Relaxed structures from a DFT study of interstitial O near the interface of amorphous HfO2 on amorphous InGaZnO4

They can include metastable forms and reference structures, such as a clean host or a free molecule. Learned potentials proposed many of the starting structures, and made any amorphous part.

A periodic cell (Ga20Hf40In20O161Zn20), relaxed in r2SCAN:
261
Lattice="11 0 0 0 11 0 0 0 26.3517" pbc="T T T"
O 7.854 1.054 0.062
O 6.036 8.405 0.117
In 1.717 9.324 0.235
O 5.176 0.088 0.461
O 4.366 5.713 0.452
Ga 0.858 4.35 0.722
O 3.424 8.273 0.683
In 9.514 2.172 0.889
O 10.368 5.61 0.901
Zn 5.229 2.026 0.993
O 0.206 7.976 1.122
O 7.619 9.784 1.542
Zn 6.977 7.511 1.596
O 7.176 5.436 1.695
In 4.834 9.57 1.819
O 0.738 10.306 1.85
In 1.877 1.05 1.904
In 9.69 9.579 1.859
O 0.754 2.853 1.988
O 1.834 5.374 1.991
Zn 7.26 0.604 2.064
O 3.655 2.154 2.191
In 3.632 6.604 2.224
O 6.623 2.428 2.345
Ga 8.985 5.522 2.252
O 8.787 7.469 2.3
Ga 0.644 6.778 2.471
O 9.255 0.87 2.648
O 9.223 3.672 2.648
O 5.358 7.753 2.787
O 3.197 10.45 2.831
Zn 2.935 3.776 2.878
Zn 6.19 4.208 2.892
O 1.977 7.83 3.14
O 5.841 10.865 3.39
O 4.505 4.865 3.454
O 10.458 5.941 3.649
Ga 1.61 9.621 3.577
Zn 4.226 0.943 3.709
Zn 8.15 2.443 3.836
In 0.1 3.853 3.793
O 10.337 9.306 3.924
O 1.232 0.624 4.098
O 7.685 5.991 4.515
In 9.137 7.615 4.518
In 10.204 0.385 4.602
O 1.992 3.993 4.578
In 5.801 7.183 4.745
Ga 6.845 10.379 4.822
O 3.679 6.797 4.931
O 6.787 3.267 5.019
O 7.304 8.654 4.979
O 8.181 0.672 5.217
O 10.209 2.633 5.198
O 3.749 1.743 5.389
O 2.071 9.43 5.435
In 3.666 4.777 5.53
Ga 7.29 4.808 5.871
In 2.037 0.624 6.088
Zn 5.448 2.154 6.055
Ga 3.004 7.994 6.1
O 5.983 0.089 6.303
O 5.657 5.587 6.293
O 9.942 7.525 6.467
O 10.982 10.74 6.506
O 4.77 8.466 6.665
Zn 0.413 8.799 6.785
Ga 10.654 3.05 6.942
Ga 7.758 0.961 7.072
O 0.098 4.764 7.417
O 8.371 4.886 7.368
O 1.85 7.418 7.397
Ga 4.895 10.129 7.442
O 3.292 4.43 7.545
O 1.02 1.919 7.61
Ga 9.791 6.1 7.57
O 6.486 2.228 7.689
Zn 5.576 6.966 7.678
O 3.164 10.721 7.696
O 9.215 2.153 7.758
O 8.493 10.584 8.05
Zn 1.777 5.585 8.066
In 10.427 0.386 8.453
O 7.223 7.266 8.63
In 7.814 3.443 8.89
O 0.629 9.518 8.855
O 5.781 10.386 9.002
Zn 2.068 2.242 9.156
Ga 4.244 4.49 9.198
O 4.512 6.41 9.168
In 7.589 9.18 9.227
Ga 2.415 9.98 9.243
O 10.293 6.681 9.31
Zn 5.524 1.338 9.429
O 3.972 2.633 9.547
O 6.118 4.452 9.92
O 3.677 8.881 9.98
O 2.431 5.348 10.074
Ga 10.945 8.321 10.113
O 2.192 0.436 10.29
O 7.212 1.904 10.256
O 10.122 0.917 10.426
O 9.053 3.933 10.537
In 6.352 6.569 10.473
Ga 3.175 7.106 10.469
O 9.303 9.033 10.587
Ga 9.652 5.661 10.72
O 1.36 2.709 10.931
O 1.444 7.854 11.114
O 6.532 8.753 11.062
Ga 4.938 9.776 11.14
O 5.096 0.606 11.307
In 8.332 0.57 11.354
O 8.197 6.399 11.547
Zn 0.69 0.558 11.567
In 3.429 1.785 11.579
Ga 1.752 4.355 11.596
Zn 6.791 3.231 11.656
O 0.039 5.178 11.822
O 4.573 6.718 11.753
O 3.526 3.87 12.137
In 9.904 3.156 12.365
In 8.56 8.401 12.505
O 0.331 9.918 12.587
Ga 4.571 5.191 12.739
O 4.251 9.335 12.811
O 7.979 2.098 12.874
O 6.245 4.436 13.016
Ga 1.118 8.313 13.024
O 8.153 10.45 13.046
O 10.806 1.515 13.183
O 2.675 0.96 13.325
O 10.407 7.445 13.252
O 1.212 3.885 13.537
Zn 5.515 8.151 13.544
Zn 7.755 5.699 13.586
O 2.029 6.641 13.596
O 7.232 7.538 13.799
O 9.415 4.559 13.9
Zn 10.245 10.694 13.93
Hf 0.207 5.686 13.958
Zn 3.318 10.271 14.197
Hf 1.446 2.083 14.451
O 4.569 5.783 14.474
Hf 7.465 1.013 14.654
O 1.882 8.826 14.789
O 5.692 2.328 15.088
Hf 5.655 4.313 15.402
Hf 3.123 7.061 15.359
O 4.696 8.296 15.377
O 9.004 10.922 15.41
O 0.7 0.309 15.53
O 7.402 5.129 15.534
O 8.487 2.384 15.737
O 6.125 10.872 15.731
O 2.888 2.531 15.815
O 10.459 5.957 15.827
O 0.119 2.829 15.899
O 1.758 5.341 16.045
Hf 9.242 4.288 16.143
O 3.415 10.715 16.094
Hf 4.536 1.291 16.509
O 3.187 5.19 16.458
Hf 10.06 1.19 16.596
Hf 1.282 9.706 16.713
Hf 5.835 9.115 16.833
O 7.485 8.055 16.944
O 2.347 7.792 17.168
O 10.762 8.242 17.156
Hf 1.828 3.442 17.431
O 5.529 4.366 17.359
Hf 0.595 6.425 17.579
O 10.879 4.345 17.683
O 10.456 10.605 17.83
O 8.342 4.716 17.893
O 5.062 7.45 17.93
O 5.841 1.497 18.049
O 3.497 2.371 18.249
Hf 6.712 6.154 18.197
Hf 9.011 8.777 18.155
O 9.321 1.993 18.31
O 2.229 10.251 18.345
O 1.063 1.983 18.567
O 5.071 9.946 18.575
O 7.903 10.413 18.554
O 2.022 5.185 18.705
Hf 3.497 8.508 19.034
Hf 5.216 3.258 19.154
O 8.084 7.237 19.244
Hf 9.781 3.797 19.295
O 10.532 6.173 19.347
Hf 2.52 0.882 19.643
Hf 9.628 0.424 19.651
O 5.8 5.349 19.737
O 1.605 7.787 19.712
Hf 6.271 0.278 19.764
O 9.946 9.009 19.985
O 6.822 2.536 20.176
O 4.524 1.295 20.369
O 8.564 4.802 20.512
Hf 1.316 5.782 20.475
O 0.485 0.213 20.605
O 2.944 9.947 20.621
O 4.218 7.622 20.685
O 9.65 2.212 20.768
O 4.156 3.847 20.8
O 0.339 4.052 20.759
O 8.068 0.182 20.931
Hf 9.209 6.695 20.94
Hf 0.762 9.164 21.054
O 2.235 2.029 21.358
O 5.951 9.937 21.469
Hf 4.639 5.736 21.61
Hf 7.513 3.563 21.758
O 0.107 7.053 21.796
Hf 0.343 2.237 21.872
O 7.875 7.84 21.888
O 2.522 5.959 22.042
Hf 4.091 2.345 22.313
O 6.478 5.218 22.303
Hf 4.141 9.239 22.259
Hf 7.86 9.795 22.407
O 2.042 8.717 22.619
O 10.046 9.579 22.574
O 3.991 0.238 22.84
O 6.129 2.433 22.878
O 8.914 5.621 22.865
O 5.061 7.398 23.112
O 4.118 4.298 23.222
O 8.684 2.895 23.273
O 0.587 0.818 23.454
O 0.375 3.398 23.529
Hf 1.496 7.003 23.496
Hf 7.215 6.731 23.579
O 8.487 0.126 24.022
O 7.229 8.77 24.133
O 3.231 2.128 24.295
Hf 9.667 4.419 24.357
Hf 10.37 10.428 24.379
O 3.925 9.276 24.522
O 6.094 0.308 24.558
Hf 7.277 1.998 24.582
O 0.057 6.029 24.613
O 2.917 6.357 24.736
Hf 4.097 0.253 24.866
O 5.86 5.837 24.896
O 0.585 8.632 24.895
Hf 1.177 2.073 25.002
Hf 3.982 4.354 25.187
O 8.455 6.352 25.275
Hf 4.555 7.426 25.329
O 8.217 3.604 25.629
O 5.547 3.062 25.725
Hf 7.242 10.031 25.796
O 10.768 0.819 25.924
O 10.724 3.355 25.933
Hf 10.122 7.278 25.887
O 9.279 9.259 25.914
O 2.241 3.694 26.015
O 2.36 0.392 26.116
Zn 6.838 4.84 26.249

A periodic cell (Ga20Hf40In20O161Zn20), relaxed in r2SCAN:
261
Lattice="11 0 0 0 11 0 0 0 26.3517" pbc="T T T"
O 7.852 1.041 0.07
O 6.019 8.396 0.12
In 1.705 9.317 0.224
O 4.339 5.709 0.441
O 5.163 0.084 0.465
Ga 0.841 4.333 0.723
O 3.409 8.264 0.678
In 9.512 2.153 0.901
O 10.347 5.588 0.871
Zn 5.212 2.019 1.008
O 0.198 7.955 1.12
O 7.607 9.772 1.542
Zn 6.958 7.502 1.603
O 7.155 5.428 1.7
In 4.821 9.562 1.82
O 0.727 10.291 1.845
In 1.865 1.04 1.903
In 9.677 9.56 1.86
O 0.728 2.836 1.986
O 1.816 5.358 1.995
Zn 7.247 0.595 2.068
O 3.636 2.15 2.2
Ga 8.973 5.51 2.229
In 3.621 6.593 2.223
O 8.773 7.455 2.297
O 6.608 2.419 2.358
Ga 0.639 6.773 2.477
O 9.207 3.663 2.644
O 9.242 0.855 2.652
O 5.34 7.746 2.795
O 3.186 10.445 2.831
Zn 2.927 3.77 2.897
Zn 6.183 4.202 2.921
O 1.973 7.822 3.139
O 5.828 10.858 3.394
O 4.49 4.865 3.464
O 10.442 5.932 3.637
Ga 1.601 9.613 3.573
Zn 4.215 0.937 3.716
Zn 8.137 2.442 3.848
In 0.086 3.848 3.791
O 10.323 9.292 3.923
O 1.218 0.62 4.092
O 7.657 5.986 4.529
In 9.116 7.601 4.517
In 10.19 0.378 4.597
O 1.975 3.988 4.589
In 5.778 7.183 4.762
Ga 6.831 10.377 4.829
O 3.657 6.794 4.946
O 6.766 3.267 5.027
O 7.288 8.651 4.979
O 8.168 0.671 5.224
O 10.186 2.639 5.198
O 3.738 1.742 5.396
O 2.053 9.426 5.431
In 3.646 4.777 5.55
Ga 7.268 4.806 5.889
In 2.021 0.621 6.084
Zn 5.437 2.147 6.073
Ga 2.986 7.996 6.113
O 5.969 0.086 6.311
O 5.636 5.588 6.315
O 9.922 7.519 6.468
O 10.963 10.749 6.498
O 4.758 8.453 6.677
Zn 0.385 8.806 6.771
Ga 10.639 3.064 6.94
Ga 7.755 0.958 7.081
O 0.081 4.776 7.43
O 8.355 4.876 7.378
O 1.827 7.437 7.411
Ga 4.878 10.122 7.447
O 1.007 1.928 7.598
O 3.279 4.457 7.572
Ga 9.759 6.103 7.585
O 6.49 2.225 7.704
Zn 5.567 6.963 7.71
O 3.143 10.704 7.687
O 9.208 2.157 7.763
Zn 1.757 5.604 8.084
O 8.484 10.588 8.075
In 10.415 0.408 8.454
O 7.223 7.258 8.65
O 0.589 9.547 8.838
In 7.821 3.444 8.927
O 5.774 10.375 9.001
Zn 2.081 2.277 9.119
Ga 4.253 4.492 9.226
O 4.526 6.408 9.224
Ga 2.384 9.97 9.236
O 10.243 6.695 9.325
In 7.575 9.173 9.251
Zn 5.556 1.341 9.42
O 3.984 2.628 9.503
O 3.663 8.873 9.95
O 6.128 4.451 9.952
O 2.407 5.388 10.076
Ga 10.891 8.341 10.075
O 2.198 0.449 10.265
O 7.214 1.92 10.306
O 10.109 0.951 10.433
In 6.354 6.559 10.513
Ga 3.167 7.12 10.495
O 9.065 3.949 10.555
O 9.278 9.071 10.635
Ga 9.647 5.675 10.767
O 1.366 2.739 10.896
O 1.407 7.896 11.037
O 6.494 8.735 11.068
Ga 4.921 9.784 11.098
O 5.112 0.601 11.271
In 8.339 0.561 11.379
Zn 0.696 0.641 11.523
In 3.453 1.773 11.527
Ga 1.749 4.39 11.583
O 8.193 6.421 11.588
Zn 6.817 3.245 11.726
O 4.556 6.707 11.831
O 0.032 5.192 11.871
O 3.556 3.855 12.028
In 9.969 3.172 12.387
In 8.588 8.44 12.595
O 0.405 9.99 12.556
O 4.189 9.326 12.745
Ga 4.479 5.174 12.813
O 8.119 2.126 12.875
Ga 1.094 8.334 12.927
O 6.172 4.445 13.076
O 8.063 10.473 13.083
O 0.078 1.633 13.214
O 10.416 7.496 13.296
O 2.904 0.997 13.39
Zn 5.483 8.136 13.42
O 1.361 4.011 13.52
O 1.997 6.73 13.451
Zn 7.697 5.711 13.59
O 7.199 7.556 13.805
O 9.409 4.593 13.896
Hf 0.206 5.714 14.066
Zn 10.706 10.827 14.077
Zn 3.312 10.238 14.185
Hf 1.762 2.272 14.415
O 4.174 5.477 14.613
Hf 7.72 0.956 14.657
O 1.836 8.869 14.783
O 5.955 2.249 15.038
Hf 2.93 7.094 15.272
O 4.699 8.061 15.255
O 9.337 0.013 15.399
Hf 5.47 4.162 15.416
O 7.187 5.157 15.532
O 0.984 0.352 15.632
O 8.745 2.428 15.725
O 3.315 2.821 15.77
O 1.596 5.578 15.83
O 10.14 6.072 15.816
O 6.443 10.835 15.817
O 0.486 2.825 15.854
O 3.877 10.48 16.048
Hf 8.992 4.417 16.11
Hf 4.827 1.176 16.42
Hf 10.304 1.342 16.696
Hf 5.642 9.095 16.705
Hf 1.147 9.644 16.772
O 7.349 8.071 16.967
O 2.243 7.791 17.132
O 10.639 8.246 17.14
Hf 1.737 3.481 17.388
O 5.401 4.422 17.36
Hf 0.472 6.402 17.402
O 10.744 4.322 17.54
O 10.459 10.628 17.849
O 3.278 1.405 17.89
O 8.188 4.72 17.916
O 4.915 7.452 17.884
O 5.853 1.606 18.067
Hf 6.63 6.214 18.109
Hf 8.901 8.791 18.149
O 9.235 1.978 18.322
O 2.185 10.155 18.336
O 0.878 2.035 18.447
O 3.37 2.731 18.516
O 1.981 5.213 18.524
O 5.085 9.94 18.563
O 7.902 10.452 18.618
Hf 3.458 8.506 19.019
Hf 5.327 3.365 19.203
O 8.026 7.234 19.214
Hf 9.758 3.786 19.259
O 10.508 6.129 19.277
Hf 9.571 0.446 19.653
Hf 2.486 0.771 19.709
O 5.78 5.421 19.717
O 1.595 7.795 19.733
Hf 6.231 0.249 19.783
O 9.9 8.933 19.976
O 6.85 2.584 20.24
O 4.509 1.277 20.375
Hf 1.298 5.795 20.365
O 8.565 4.795 20.485
O 0.467 0.193 20.576
O 2.935 9.957 20.628
O 0.359 4.04 20.673
O 4.194 7.641 20.687
O 9.642 2.229 20.775
O 4.188 3.865 20.804
Hf 9.184 6.691 20.872
O 8.038 0.194 20.974
Hf 0.69 9.138 21.059
O 2.224 2.034 21.36
O 5.935 9.912 21.469
Hf 4.62 5.76 21.606
O 0.074 7.006 21.75
Hf 7.569 3.601 21.821
Hf 0.338 2.271 21.872
O 7.888 7.815 21.9
O 2.485 5.927 21.97
Hf 4.095 2.35 22.302
O 6.451 5.227 22.291
Hf 4.123 9.225 22.271
Hf 7.848 9.777 22.414
O 2.017 8.684 22.598
O 10.045 9.561 22.561
O 3.986 0.234 22.839
O 8.862 5.515 22.843
O 6.137 2.462 22.907
O 5.037 7.392 23.11
O 4.091 4.301 23.213
O 8.716 2.843 23.319
O 0.566 0.822 23.441
Hf 1.484 6.951 23.442
O 0.386 3.417 23.522
Hf 7.206 6.709 23.576
O 8.476 0.087 24.032
O 7.201 8.751 24.132
O 3.229 2.129 24.293
Hf 9.65 4.414 24.385
Hf 10.367 10.419 24.378
O 3.909 9.272 24.519
O 6.088 0.3 24.562
Hf 7.274 1.988 24.596
O 0.044 6.024 24.587
O 2.904 6.345 24.704
Hf 4.092 0.252 24.865
O 5.85 5.832 24.898
O 0.572 8.628 24.886
Hf 1.17 2.061 24.992
Hf 3.958 4.341 25.175
O 8.466 6.346 25.241
Hf 4.537 7.415 25.327
O 8.189 3.608 25.644
O 5.525 3.061 25.742
Hf 7.234 10.015 25.795
O 10.767 0.794 25.918
O 10.711 3.323 25.93
Hf 10.124 7.276 25.872
O 9.267 9.244 25.914
O 2.22 3.686 26.011
O 2.352 0.39 26.111
Zn 6.781 4.808 26.268

A periodic cell (Ga20Hf40In20O161Zn20), relaxed in r2SCAN:
261
Lattice="11 0 0 0 11 0 0 0 26.3517" pbc="T T T"
O 7.921 1.062 0.081
O 6.076 8.414 0.114
In 1.748 9.325 0.249
O 4.383 5.73 0.443
O 5.209 0.098 0.472
Ga 0.885 4.345 0.715
O 3.461 8.281 0.674
O 10.383 5.593 0.846
In 9.583 2.155 0.921
Zn 5.243 2.035 1.007
O 0.232 7.957 1.123
O 7.647 9.795 1.545
Zn 6.981 7.496 1.597
O 7.189 5.434 1.685
In 4.858 9.583 1.828
In 1.89 1.048 1.905
In 9.707 9.549 1.866
O 0.748 10.299 1.856
O 0.746 2.843 1.976
O 1.846 5.373 1.99
Zn 7.283 0.616 2.077
O 3.659 2.162 2.195
Ga 9.01 5.52 2.201
In 3.649 6.61 2.215
O 8.791 7.459 2.301
O 6.626 2.434 2.371
Ga 0.67 6.783 2.489
O 9.23 3.676 2.628
O 9.264 0.876 2.674
O 5.367 7.76 2.79
O 3.205 10.459 2.834
Zn 2.957 3.784 2.891
Zn 6.207 4.224 2.917
O 2.001 7.845 3.129
O 5.847 10.873 3.397
O 4.511 4.888 3.461
O 10.462 5.939 3.629
Ga 1.617 9.633 3.579
Zn 4.234 0.952 3.716
In 0.095 3.85 3.786
Zn 8.159 2.467 3.862
O 10.325 9.293 3.932
O 1.212 0.643 4.092
O 7.643 5.994 4.537
In 9.108 7.602 4.518
In 10.18 0.379 4.604
O 1.983 3.997 4.571
In 5.771 7.196 4.763
Ga 6.825 10.385 4.848
O 3.65 6.815 4.94
O 6.768 3.274 5.035
O 7.281 8.658 4.988
O 8.156 0.678 5.242
O 10.15 2.669 5.19
O 3.728 1.76 5.385
O 2.034 9.447 5.432
In 3.634 4.801 5.543
Ga 7.244 4.817 5.897
In 1.998 0.661 6.085
Zn 5.421 2.166 6.063
Ga 2.957 8.01 6.106
O 5.946 0.091 6.325
O 5.609 5.596 6.315
O 9.884 7.532 6.479
O 10.94 10.774 6.505
O 4.723 8.483 6.673
Zn 0.349 8.823 6.771
Ga 10.587 3.094 6.936
Ga 7.715 0.977 7.091
O 0.028 4.8 7.446
O 8.311 4.891 7.397
O 1.782 7.444 7.386
Ga 4.825 10.147 7.453
O 0.964 1.97 7.579
O 3.224 4.487 7.553
Ga 9.705 6.127 7.609
O 6.437 2.239 7.71
Zn 5.514 6.986 7.696
O 3.096 10.74 7.683
O 9.165 2.183 7.769
Zn 1.707 5.625 8.087
O 8.438 10.614 8.095
In 10.38 0.431 8.463
O 7.163 7.279 8.637
O 0.512 9.547 8.82
In 7.772 3.458 8.93
O 5.702 10.397 9.027
Zn 1.961 2.338 9.147
Ga 4.185 4.538 9.198
O 4.449 6.448 9.198
In 7.518 9.189 9.25
Ga 2.296 10.013 9.224
Zn 5.484 1.395 9.433
O 10.13 6.701 9.359
O 3.896 2.692 9.525
O 6.054 4.476 9.911
O 3.572 8.891 9.892
O 2.367 5.387 10.106
Ga 10.796 8.367 10.072
O 2.085 0.508 10.22
O 7.162 1.925 10.29
O 10.091 0.975 10.437
In 6.269 6.575 10.487
Ga 3.091 7.143 10.492
O 9.184 9.086 10.634
O 8.892 3.97 10.668
Ga 9.512 5.699 10.816
O 1.271 2.807 10.923
O 1.321 7.898 10.999
Ga 4.855 9.83 10.993
O 6.407 8.743 11.06
O 4.996 0.647 11.263
In 8.321 0.592 11.36
In 3.359 1.86 11.494
Zn 0.661 0.691 11.608
O 8.059 6.46 11.626
Zn 6.834 3.307 11.691
Ga 1.632 4.457 11.65
O 4.494 6.696 11.81
O 10.919 5.241 11.889
O 3.35 3.864 12.265
In 9.909 3.209 12.502
O 0.274 9.957 12.483
In 8.432 8.433 12.589
O 4.071 9.313 12.607
Ga 4.43 5.181 12.832
O 7.999 2.118 12.898
Ga 0.957 8.289 12.873
O 7.944 10.479 13.026
O 6.086 4.4 13.067
O 2.568 0.989 13.193
O 10.88 1.597 13.32
O 1.896 6.658 13.338
O 10.272 7.518 13.322
Zn 5.356 8.165 13.344
O 1.021 3.944 13.616
Zn 7.469 5.723 13.714
O 9.229 4.656 13.922
O 7.051 7.602 13.89
Zn 3.028 10.236 13.862
Zn 10.395 10.72 13.968
Hf 0.07 5.75 14.103
Hf 1.682 2.231 14.51
Hf 7.503 0.986 14.613
O 4.235 5.641 14.61
O 1.729 8.805 14.663
Hf 2.874 7.136 15.16
O 4.586 8.249 15.216
O 5.776 2.148 15.322
O 9.013 10.908 15.368
O 0.646 0.14 15.476
Hf 5.131 4.056 15.571
O 6.996 5.074 15.642
O 8.636 2.391 15.672
O 3.095 3.393 15.736
O 1.496 5.753 15.725
O 6.233 10.672 15.693
O 3.266 10.617 15.791
O 3.051 1.086 15.884
O 10.027 5.999 15.904
O 0.55 2.544 16.12
Hf 8.811 4.387 16.091
Hf 10.113 1.168 16.55
Hf 5.88 8.828 16.587
Hf 1.207 9.652 16.725
Hf 4.891 0.829 16.781
O 7.573 7.9 16.95
O 2.382 7.864 17.093
O 10.723 8.213 17.156
Hf 0.489 6.338 17.386
Hf 1.887 3.37 17.51
O 5.298 4.37 17.485
O 10.884 4.293 17.568
O 10.489 10.592 17.828
O 5.102 7.434 17.91
O 8.231 4.625 17.976
O 4.989 10.057 18.043
O 6.107 1.538 18.173
O 3.594 2.232 18.245
Hf 6.717 6.091 18.199
Hf 9.002 8.73 18.206
O 9.395 1.941 18.302
O 2.268 10.332 18.262
O 2.089 5.202 18.5
O 7.961 10.387 18.685
O 1.129 2.083 18.834
Hf 3.526 8.558 18.936
Hf 5.261 3.222 19.225
Hf 9.898 3.752 19.248
O 10.593 6.13 19.304
O 8.099 7.182 19.274
Hf 9.761 0.419 19.656
Hf 2.624 0.875 19.666
O 1.69 7.837 19.683
O 5.855 5.321 19.787
Hf 6.508 0.403 19.914
O 9.991 8.947 20.003
O 6.913 2.538 20.298
Hf 1.411 5.815 20.34
O 4.65 1.309 20.393
O 8.68 4.744 20.491
O 3.138 9.96 20.528
O 0.588 0.14 20.611
O 4.297 7.637 20.603
O 9.802 2.209 20.74
O 0.467 4.09 20.731
O 4.157 3.845 20.806
Hf 9.281 6.635 20.915
O 8.238 0.241 21.034
Hf 0.791 9.126 21.052
O 2.344 1.968 21.421
O 6.085 9.941 21.416
Hf 4.691 5.762 21.584
O 0.182 7.025 21.744
Hf 7.634 3.628 21.831
Hf 0.46 2.289 21.864
O 7.991 7.804 21.913
O 2.579 5.967 21.96
Hf 4.238 9.236 22.203
Hf 4.178 2.356 22.345
O 6.516 5.23 22.315
Hf 7.982 9.758 22.424
O 2.136 8.71 22.564
O 10.128 9.543 22.595
O 4.104 0.226 22.831
O 8.936 5.52 22.835
O 6.219 2.468 22.93
O 5.118 7.404 23.064
O 4.166 4.306 23.224
O 8.804 2.85 23.294
Hf 1.572 6.985 23.436
O 0.631 0.833 23.453
O 0.474 3.421 23.528
Hf 7.266 6.723 23.578
O 8.554 0.099 24.045
O 7.267 8.774 24.123
O 3.299 2.114 24.307
Hf 9.736 4.414 24.372
Hf 10.447 10.434 24.395
O 3.986 9.266 24.501
O 6.157 0.319 24.585
Hf 7.367 1.989 24.591
O 0.121 6.039 24.565
O 2.975 6.354 24.694
Hf 4.158 0.232 24.865
O 5.908 5.863 24.904
O 0.655 8.642 24.883
Hf 1.24 2.063 25
Hf 4.015 4.365 25.187
O 8.532 6.372 25.223
Hf 4.597 7.438 25.324
O 8.249 3.63 25.608
O 5.581 3.096 25.763
Hf 7.299 10.031 25.802
O 10.839 0.802 25.941
O 10.766 3.325 25.922
Hf 10.191 7.284 25.851
O 9.333 9.252 25.918
O 2.278 3.698 26.016
O 2.412 0.38 26.114
Zn 6.827 4.795 26.258
